Relaxed structures from a DFT study of CH2CH(CH2)O adsorbed on Ir(211)

They can include metastable forms and reference structures, such as a clean host or a free molecule. Learned potentials proposed many of the starting structures, and made any amorphous part.

A slab (C3H5Ir72O), relaxed in rev-vdW-DF2 with the first 36 atoms held:
81
Lattice="10.5678 0 0 -2.1136 10.3543 0 0 0 25" pbc="T T F"
Ir 9.511 0.863 6
Ir 7.397 2.589 6
Ir 5.284 4.314 6
Ir 3.17 6.04 6
Ir 1.057 7.766 6
Ir -1.057 9.492 6
Ir 3.523 0 6.788
Ir 1.409 1.726 6.788
Ir -0.705 3.451 6.788
Ir 7.75 5.177 6.788
Ir 5.636 6.903 6.788
Ir 3.523 8.629 6.788
Ir 5.988 0.863 7.575
Ir 3.875 2.589 7.575
Ir 1.761 4.314 7.575
Ir -0.352 6.04 7.575
Ir 8.102 7.766 7.575
Ir 5.988 9.492 7.575
Ir 0 0 8.363
Ir 8.454 1.726 8.363
Ir 6.341 3.451 8.363
Ir 4.227 5.177 8.363
Ir 2.114 6.903 8.363
Ir 0 8.629 8.363
Ir 2.466 0.863 9.151
Ir 0.352 2.589 9.151
Ir 8.806 4.314 9.151
Ir 6.693 6.04 9.151
Ir 4.579 7.766 9.151
Ir 2.466 9.492 9.151
Ir 7.045 0 9.938
Ir 4.932 1.726 9.938
Ir 2.818 3.451 9.938
Ir 0.705 5.177 9.938
Ir -1.409 6.903 9.938
Ir 7.045 8.629 9.938
Ir 9.503 0.851 10.721
Ir 7.387 2.574 10.719
Ir 5.271 4.296 10.717
Ir 3.155 6.021 10.725
Ir 1.038 7.747 10.72
Ir -1.07 9.476 10.719
Ir 1.386 1.712 11.477
Ir 9.857 3.421 11.483
Ir 7.741 5.156 11.451
Ir 5.61 6.875 11.456
Ir 3.501 8.602 11.456
Ir 1.387 10.337 11.454
Ir 3.88 2.591 12.243
Ir 5.991 0.872 12.255
Ir 1.754 4.31 12.304
Ir -0.329 6.031 12.278
Ir 8.112 7.771 12.251
Ir 5.995 9.501 12.252
Ir -0.001 0.005 13.134
Ir 8.45 1.724 13.133
Ir 6.343 3.462 13.147
Ir 2.101 6.882 13.149
Ir 4.215 5.162 13.152
Ir 0.007 8.634 13.15
Ir 2.476 0.843 13.767
Ir 8.773 4.323 13.765
Ir 6.669 6.028 13.774
Ir 4.565 7.753 13.774
Ir 2.455 9.468 13.775
Ir 0.339 2.568 13.894
Ir 4.904 1.643 14.492
Ir 9.066 6.874 14.495
Ir 6.981 8.555 14.499
Ir 4.868 10.276 14.499
Ir 2.836 3.365 14.56
Ir 0.646 5.176 14.569
C 0.079 2.337 16.003
H 9.572 2.435 16.216
H 0.402 1.32 16.276
O 0.494 4.704 16.429
C 2.389 3.217 16.59
C 0.882 3.374 16.788
H 2.733 2.255 17.002
H 2.932 4.038 17.09
H 0.633 3.284 17.869

A slab (C3H5Ir72O), relaxed in rev-vdW-DF2 with the first 36 atoms held:
81
Lattice="10.5678 0 0 -2.1136 10.3543 0 0 0 25" pbc="T T F"
Ir 9.511 0.863 6
Ir 7.397 2.589 6
Ir 5.284 4.314 6
Ir 3.17 6.04 6
Ir 1.057 7.766 6
Ir -1.057 9.492 6
Ir 3.523 0 6.788
Ir 1.409 1.726 6.788
Ir -0.705 3.451 6.788
Ir 7.75 5.177 6.788
Ir 5.636 6.903 6.788
Ir 3.523 8.629 6.788
Ir 5.988 0.863 7.575
Ir 3.875 2.589 7.575
Ir 1.761 4.314 7.575
Ir -0.352 6.04 7.575
Ir 8.102 7.766 7.575
Ir 5.988 9.492 7.575
Ir 0 0 8.363
Ir 8.454 1.726 8.363
Ir 6.341 3.451 8.363
Ir 4.227 5.177 8.363
Ir 2.114 6.903 8.363
Ir 0 8.629 8.363
Ir 2.466 0.863 9.151
Ir 0.352 2.589 9.151
Ir 8.806 4.314 9.151
Ir 6.693 6.04 9.151
Ir 4.579 7.766 9.151
Ir 2.466 9.492 9.151
Ir 7.045 0 9.938
Ir 4.932 1.726 9.938
Ir 2.818 3.451 9.938
Ir 0.705 5.177 9.938
Ir -1.409 6.903 9.938
Ir 7.045 8.629 9.938
Ir 9.5 0.849 10.721
Ir 7.385 2.568 10.72
Ir 5.275 4.291 10.718
Ir 3.158 6.022 10.72
Ir 1.038 7.745 10.711
Ir -1.07 9.473 10.72
Ir 7.741 5.152 11.447
Ir 1.384 1.708 11.478
Ir 9.858 3.418 11.478
Ir 5.619 6.876 11.457
Ir 3.505 8.596 11.455
Ir 1.388 10.337 11.454
Ir 5.992 0.873 12.257
Ir 3.861 2.616 12.287
Ir 1.77 4.308 12.283
Ir -0.323 6.022 12.269
Ir 8.114 7.773 12.254
Ir 6.004 9.495 12.259
Ir 8.46 1.722 13.145
Ir 6.346 3.464 13.142
Ir 4.224 5.174 13.128
Ir 2.118 6.892 13.136
Ir 0.01 8.626 13.136
Ir -2.11 10.351 13.142
Ir 2.482 0.812 13.754
Ir 8.774 4.306 13.761
Ir 6.686 6.031 13.775
Ir 4.582 7.758 13.779
Ir 2.468 9.456 13.771
Ir 0.331 2.564 13.881
Ir 4.922 1.611 14.487
Ir 9.102 6.828 14.488
Ir 7.002 8.549 14.503
Ir 4.877 10.284 14.498
Ir 2.872 3.323 14.63
Ir 0.588 5.214 14.563
C 0.137 2.446 16.006
O 1.679 4.413 16.066
H 0.102 1.38 16.282
H 9.745 2.905 16.285
H 2.532 1.293 16.544
C 2.612 2.388 16.521
C 1.3 3.12 16.717
H 3.407 2.735 17.196
H 1.043 3.365 17.766

A slab (C3H5Ir72O), relaxed in rev-vdW-DF2 with the first 36 atoms held:
81
Lattice="10.5678 0 0 -2.1136 10.3543 0 0 0 25" pbc="T T F"
Ir 9.511 0.863 6
Ir 7.397 2.589 6
Ir 5.284 4.314 6
Ir 3.17 6.04 6
Ir 1.057 7.766 6
Ir -1.057 9.492 6
Ir 3.523 0 6.788
Ir 1.409 1.726 6.788
Ir -0.705 3.451 6.788
Ir 7.75 5.177 6.788
Ir 5.636 6.903 6.788
Ir 3.523 8.629 6.788
Ir 5.988 0.863 7.575
Ir 3.875 2.589 7.575
Ir 1.761 4.314 7.575
Ir -0.352 6.04 7.575
Ir 8.102 7.766 7.575
Ir 5.988 9.492 7.575
Ir 0 0 8.363
Ir 8.454 1.726 8.363
Ir 6.341 3.451 8.363
Ir 4.227 5.177 8.363
Ir 2.114 6.903 8.363
Ir 0 8.629 8.363
Ir 2.466 0.863 9.151
Ir 0.352 2.589 9.151
Ir 8.806 4.314 9.151
Ir 6.693 6.04 9.151
Ir 4.579 7.766 9.151
Ir 2.466 9.492 9.151
Ir 7.045 0 9.938
Ir 4.932 1.726 9.938
Ir 2.818 3.451 9.938
Ir 0.705 5.177 9.938
Ir -1.409 6.903 9.938
Ir 7.045 8.629 9.938
Ir 9.496 0.85 10.718
Ir 7.383 2.574 10.714
Ir 5.275 4.304 10.719
Ir 3.163 6.029 10.719
Ir 1.045 7.749 10.714
Ir -1.067 9.474 10.718
Ir 1.387 1.699 11.454
Ir 9.842 3.429 11.45
Ir 7.727 5.161 11.468
Ir 5.611 6.872 11.505
Ir 3.512 8.603 11.468
Ir 1.391 10.328 11.45
Ir 6.004 0.863 12.248
Ir 3.876 2.599 12.249
Ir 1.771 4.317 12.249
Ir -0.355 6.055 12.248
Ir 8.078 7.777 12.291
Ir 6.004 9.471 12.291
Ir 6.344 3.451 13.132
Ir 4.212 5.159 13.112
Ir 2.112 6.906 13.132
Ir 8.446 10.345 13.136
Ir 8.463 1.722 13.15
Ir -0.005 8.636 13.15
Ir 2.454 0.85 13.772
Ir 0.342 2.575 13.772
Ir 8.807 4.285 13.766
Ir 2.437 9.486 13.766
Ir 6.695 6.007 13.869
Ir 4.547 7.761 13.869
Ir 6.942 0.012 14.501
Ir 4.868 1.665 14.496
Ir 2.755 3.374 14.5
Ir 0.658 5.103 14.496
Ir -1.377 6.804 14.501
Ir 7.025 8.604 14.55
C 6.32 5.747 15.946
C 4.366 7.343 15.946
H 5.611 4.91 16.06
H 3.687 6.482 16.06
H 7.262 5.48 16.45
O 6.637 8.129 16.381
H 3.917 8.213 16.449
C 5.732 7.021 16.543
H 5.633 6.9 17.644
